Relaxed crystal structures

HgBe3O4 (I-42m), relaxed in r2SCAN+rVV10:
{"group": "I-42m", "cell": {"a": 4.247, "c": 7.906}, "sites": [["Hg", "2a", 0, 0, 0], ["Be", "2b", 0, 0, 0.5], ["Be", "4d", 0, 0.5, 0.25], ["O", "8i", 0.1997, 0.1997, 0.3526]]}

HgBe3O4 (I-4m2), relaxed in r2SCAN+rVV10:
{"group": "I-4m2", "cell": {"a": 2.806, "c": 18.613}, "sites": [["Hg", "2d", 0, 0.5, 0.75], ["Be", "2a", 0, 0, 0], ["Be", "4e", 0, 0, 0.4018], ["O", "4f", 0, 0.5, 0.0487], ["O", "4f", 0, 0.5, 0.8559]]}

HgBe3O4 (Pna21), relaxed in r2SCAN+rVV10:
{"group": "Pna2_1", "cell": {"a": 14.414, "b": 6.199, "c": 3.826}, "sites": [["Hg", "4a", 0.225, 0.8385, 0.25], ["Be", "4a", 0.0208, 0.8614, 0.0238], ["Be", "4a", 0.0678, 0.5486, 0.52], ["Be", "4a", 0.0821, 0.2689, 0.9788], ["O", "4a", 0.0194, 0.3534, 0.2805], ["O", "4a", 0.0615, 0.0571, 0.8036], ["O", "4a", 0.0976, 0.7406, 0.2725], ["O", "4a", 0.1446, 0.4364, 0.7773]]}

HgBe3O4 (Cm), relaxed in r2SCAN+rVV10:
{"group": "Im", "cell": {"a": 4.696, "b": 74.17, "c": 4.388, "beta": 89.7}, "sites": [["Be", "2a", 0.5, 0, 0], ["Be", "2a", 0.8332, 0, 0.5], ["O", "2a", 0.5011, 0, 0.3774], ["O", "2a", 0.8325, 0, 0.8775], ["Be", "4b", 0, 0.0181, 0], ["Be", "4b", 0.3331, 0.018, 0.5], ["O", "4b", 0.0011, 0.018, 0.3775], ["O", "4b", 0.3325, 0.0181, 0.8774], ["Be", "4b", 0.5001, 0.0361, -0.0001], ["Be", "4b", 0.8332, 0.0361, 0.5001], ["O", "4b", 0.5011, 0.0361, 0.3774], ["O", "4b", 0.8325, 0.0361, 0.8775], ["Be", "4b", 0, 0.0542, 0.0001], ["Be", "4b", 0.3331, 0.0541, 0.5001], ["O", "4b", 0.0012, 0.0541, 0.3776], ["O", "4b", 0.3326, 0.0542, 0.8773], ["Be", "4b", 0.5002, 0.0723, -0.0007], ["Be", "4b", 0.8338, 0.0722, 0.5004], ["O", "4b", 0.5016, 0.0721, 0.3771], ["O", "4b", 0.8326, 0.0723, 0.8777], ["Be", "4b", -0.0005, 0.0905, 0.0004], ["Be", "4b", 0.3327, 0.0897, 0.5001], ["O", "4b", 0.0008, 0.0902, 0.3785], ["O", "4b", 0.3329, 0.0903, 0.8771], ["Be", "4b", 0.5017, 0.109, -0.0006], ["Be", "4b", 0.8307, 0.1088, 0.5013], ["O", "4b", 0.5026, 0.1083, 0.3766], ["O", "4b", 0.8311, 0.1087, 0.8774], ["Be", "4b", 0.0073, 0.1264, 0.0096], ["Be", "4b", 0.295, 0.1222, 0.5287], ["O", "4b", 0.0118, 0.1256, 0.3732], ["O", "4b", 0.3282, 0.1261, 0.8683], ["O", "4b", 0.8809, 0.1471, -0.0599], ["Hg", "4b", 0.0438, 0.1617, 0.2877], ["Hg", "4b", 0.5373, 0.1599, 0.7804], ["O", "4b", 0.2355, 0.1763, 0.6124], ["O", "4b", 0.7193, 0.1889, 0.106], ["Hg", "4b", 0.0086, 0.2049, 0.9011], ["Hg", "4b", 0.5096, 0.205, 0.402], ["O", "4b", 0.2987, 0.2209, 0.6987], ["O", "4b", 0.8043, 0.2338, 0.1979], ["Hg", "4b", 0.0544, 0.25, 0.4467]]}

HgBe3O4 (P21), relaxed in r2SCAN+rVV10:
{"group": "P2_1", "cell": {"a": 5.294, "b": 3.85, "c": 29.229, "beta": 87.42}, "sites": [["Be", "2a", 0.8694, 0.5005, 0.023], ["Be", "2a", 0.3693, 0.5005, 0.0226], ["O", "2a", 0.1191, 0.7511, 0.0228], ["O", "2a", 0.6195, 0.751, 0.0231], ["Be", "2a", 0.1079, 0.0005, 0.0686], ["Be", "2a", 0.608, 0.0005, 0.0687], ["O", "2a", 0.8579, 0.2512, 0.069], ["O", "2a", 0.3581, 0.2509, 0.0679], ["Be", "2a", 0.8465, 0.501, 0.1147], ["Be", "2a", 0.3468, 0.5, 0.1135], ["O", "2a", 0.0957, 0.7511, 0.1144], ["O", "2a", 0.5974, 0.751, 0.1145], ["Be", "2a", 0.0856, 0.0014, 0.1604], ["Be", "2a", 0.5847, 0.0014, 0.1604], ["O", "2a", 0.8349, 0.2512, 0.1615], ["O", "2a", 0.3358, 0.2496, 0.1578], ["Be", "2a", 0.8239, 0.5047, 0.2059], ["Be", "2a", 0.3244, 0.5034, 0.2036], ["O", "2a", 0.0706, 0.7471, 0.2066], ["O", "2a", 0.5768, 0.7471, 0.2066], ["Be", "2a", 0.1043, -0.0037, 0.2524], ["Be", "2a", 0.5205, -0.0036, 0.2523], ["O", "2a", 0.3146, 0.2615, 0.2437], ["O", "2a", 0.8107, 0.1818, 0.2589], ["Hg", "2a", 0.7967, 0.5041, 0.3144], ["O", "2a", 0.7831, 0.853, 0.3661], ["Hg", "2a", 0.769, 0.5558, 0.4237], ["O", "2a", 0.7553, 0.2341, 0.4789], ["Hg", "2a", 0.7412, 0.5458, 0.535], ["O", "2a", 0.7275, 0.8735, 0.5895], ["Hg", "2a", 0.7131, 0.5918, 0.6484], ["O", "2a", 0.6993, 0.2991, 0.7054]]}

HgBe3O4 (P-62c), relaxed in r2SCAN+rVV10:
{"group": "P-62c", "cell": {"a": 4.544, "c": 8.762}, "sites": [["Hg", "2d", "2/3", "1/3", 0.25], ["Be", "2a", 0, 0, 0], ["Be", "4f", "1/3", "2/3", 0.0682], ["O", "2c", "1/3", "2/3", 0.25], ["O", "6g", 0.3349, 0, 0]]}

HgBe3O4 (Pmn21), relaxed in r2SCAN+rVV10:
{"group": "Pmn2_1", "cell": {"a": 8.638, "b": 7.895, "c": 4.495}, "sites": [["Hg", "2a", 0, 0.4246, -0.24], ["Hg", "2a", 0, 0.9022, 0.2726], ["O", "2a", 0, 0.0957, -0.0697], ["O", "2a", 0, 0.5999, 0.1902], ["Be", "4b", 0.1728, 0.0846, -0.1982], ["Be", "4b", 0.1855, 0.5852, 0.2546], ["Be", "4b", 0.2443, 0.7512, -0.2289], ["O", "4b", 0.284, 0.7476, 0.1053], ["O", "4b", 0.2924, 0.0838, 0.1002], ["O", "4b", 0.2678, 0.4177, 0.1053]]}

HgBe3O4 (P1), relaxed in r2SCAN+rVV10:
{"group": "P1", "cell": {"a": 5.412, "b": 3.789, "c": 36.329, "alpha": 93.65, "beta": 86.16, "gamma": 90.15}, "sites": [["Be", "1a", 0, 0.05, 0.008], ["Be", "1a", 0.5056, 0.006, -0.0005], ["O", "1a", 0.2506, 0.2303, 0.0008], ["O", "1a", 0.758, 0.2288, 0.0005], ["Be", "1a", 0.242, 0.516, 0.0361], ["Be", "1a", 0.7343, 0.5148, 0.0356], ["O", "1a", -0.012, 0.76, 0.0371], ["O", "1a", 0.4879, 0.7607, 0.0361], ["Be", "1a", -0.0297, 0.0367, 0.075], ["Be", "1a", 0.4715, 0.035, 0.0735], ["O", "1a", 0.221, 0.2849, 0.074], ["O", "1a", 0.7213, 0.285, 0.0739], ["Be", "1a", 0.2052, 0.5574, 0.1109], ["Be", "1a", 0.7038, 0.5572, 0.1109], ["O", "1a", -0.0455, 0.8066, 0.1112], ["O", "1a", 0.4547, 0.8071, 0.1108], ["Be", "1a", -0.0623, 0.0805, 0.1482], ["Be", "1a", 0.4379, 0.0801, 0.1479], ["O", "1a", 0.1881, 0.3295, 0.148], ["O", "1a", 0.6879, 0.3295, 0.148], ["Be", "1a", 0.1714, 0.6028, 0.185], ["Be", "1a", 0.6712, 0.6028, 0.185], ["O", "1a", -0.0786, 0.8521, 0.1851], ["O", "1a", 0.4214, 0.8521, 0.185], ["Be", "1a", -0.0953, 0.1254, 0.2221], ["Be", "1a", 0.4047, 0.1253, 0.222], ["O", "1a", 0.1548, 0.3746, 0.2221], ["O", "1a", 0.6548, 0.3746, 0.2221], ["Be", "1a", 0.1381, 0.6479, 0.2591], ["Be", "1a", 0.6381, 0.6479, 0.2591], ["O", "1a", -0.1118, 0.8972, 0.2591], ["O", "1a", 0.3882, 0.8972, 0.2591], ["Be", "1a", -0.1285, 0.1705, 0.2962], ["Be", "1a", 0.3715, 0.1705, 0.2961], ["O", "1a", 0.1216, 0.4198, 0.2961], ["O", "1a", 0.6216, 0.4198, 0.2961], ["Be", "1a", 0.1048, 0.6931, 0.3332], ["Be", "1a", 0.605, 0.6931, 0.3332], ["O", "1a", -0.145, 0.9424, 0.3332], ["O", "1a", 0.3551, 0.9423, 0.3331], ["Be", "1a", -0.1617, 0.2156, 0.3703], ["Be", "1a", 0.3384, 0.2158, 0.37], ["O", "1a", 0.0884, 0.4649, 0.3702], ["O", "1a", 0.5885, 0.465, 0.3702], ["Be", "1a", 0.0711, 0.7379, 0.4073], ["Be", "1a", 0.5723, 0.7381, 0.4074], ["O", "1a", -0.1783, 0.9879, 0.4074], ["O", "1a", 0.322, 0.9869, 0.407], ["Be", "1a", -0.1951, 0.2613, 0.4446], ["Be", "1a", 0.3057, 0.2612, 0.4433], ["O", "1a", 0.0554, 0.5108, 0.4442], ["O", "1a", 0.5551, 0.5106, 0.4444], ["Be", "1a", 0.277, 0.3561, 0.5103], ["Be", "1a", 0.7713, 0.3225, 0.5185], ["O", "1a", 0.0269, 0.5426, 0.5169], ["O", "1a", 0.519, 0.5465, 0.5182], ["Be", "1a", 0.0345, -0.2114, 0.4823], ["Be", "1a", 0.5421, -0.2136, 0.4825], ["O", "1a", 0.2897, 0.0307, 0.4811], ["O", "1a", 0.7877, 0.0324, 0.482], ["O", "1a", -0.2203, 1.1502, 0.5598], ["Hg", "1a", 0.4615, 0.0242, 0.587], ["Hg", "1a", 0.9654, 0.5488, 0.5877], ["O", "1a", 0.1478, 0.9305, 0.6174], ["O", "1a", 0.6238, 0.6404, 0.6435], ["Hg", "1a", 0.8072, 1.0236, 0.6733], ["Hg", "1a", 0.308, 0.5217, 0.6731], ["O", "1a", -0.0089, 0.4083, 0.7027], ["O", "1a", 0.468, 1.0959, 0.7299], ["Hg", "1a", 0.6505, 0.483, 0.7593], ["Hg", "1a", 0.1507, 0.9825, 0.7592], ["O", "1a", 0.8334, 0.8703, 0.7886], ["O", "1a", 0.3089, 0.5533, 0.8157], ["Hg", "1a", 0.4906, 0.9389, 0.8455], ["Hg", "1a", -0.0087, 0.4382, 0.845], ["O", "1a", 0.6761, 0.3223, 0.875], ["O", "1a", 0.1552, 0.0293, 0.9004], ["Hg", "1a", 0.3248, 0.402, 0.9335], ["Hg", "1a", 0.8375, 0.9116, 0.9283], ["O", "1a", 0.5257, 0.7964, 0.9576]]}

HgBe3O4 (Pca21), relaxed in r2SCAN+rVV10:
{"group": "Pca2_1", "cell": {"a": 4.754, "b": 26.616, "c": 4.447}, "sites": [["Hg", "4a", 0.0004, 0.0499, -0.0411], ["Hg", "4a", 0.011, 0.8531, 0], ["Be", "4a", 0.0835, 0.3247, 0.0328], ["Be", "4a", 0.0835, 0.4249, 0.0328], ["Be", "4a", 0.0834, 0.525, 0.0328], ["Be", "4a", 0.0832, 0.625, 0.0327], ["Be", "4a", 0.0837, 0.7253, 0.033], ["Be", "4a", 0.0927, 0.2263, 0.0417], ["O", "4a", -0.0003, 0.9507, 0.9575], ["O", "4a", 0.0004, 0.8396, 0.492], ["O", "4a", 0.0855, 0.3254, 0.4097], ["O", "4a", 0.0854, 0.425, 0.4097], ["O", "4a", 0.0855, 0.5251, 0.4097], ["O", "4a", 0.0856, 0.6253, 0.4096], ["O", "4a", 0.0895, 0.7265, 0.4077], ["O", "4a", 0.0981, 0.2292, 0.4]]}
